Relaxed crystal structures

Hf6AlN (R-3), relaxed in r2SCAN:
{"group": "R-3", "cell": {"a": 8.365, "c": 7.561}, "sites": [["Hf", "18f", 0.0733, 0.2496, 0.6623], ["Al", "3a", 0, 0, 0], ["N", "3b", 0, 0, 0.5]]}

AlHf3N2 (P63/mmc), relaxed in PBEsol:
{"group": "P6_3/mmc", "cell": {"a": 3.156, "c": 19.513}, "sites": [["Al", "2b", 0, 0, 0.25], ["Hf", "2a", 0, 0, 0], ["Hf", "4f", "1/3", "2/3", 0.1337], ["N", "4f", "1/3", "2/3", 0.5663]]}
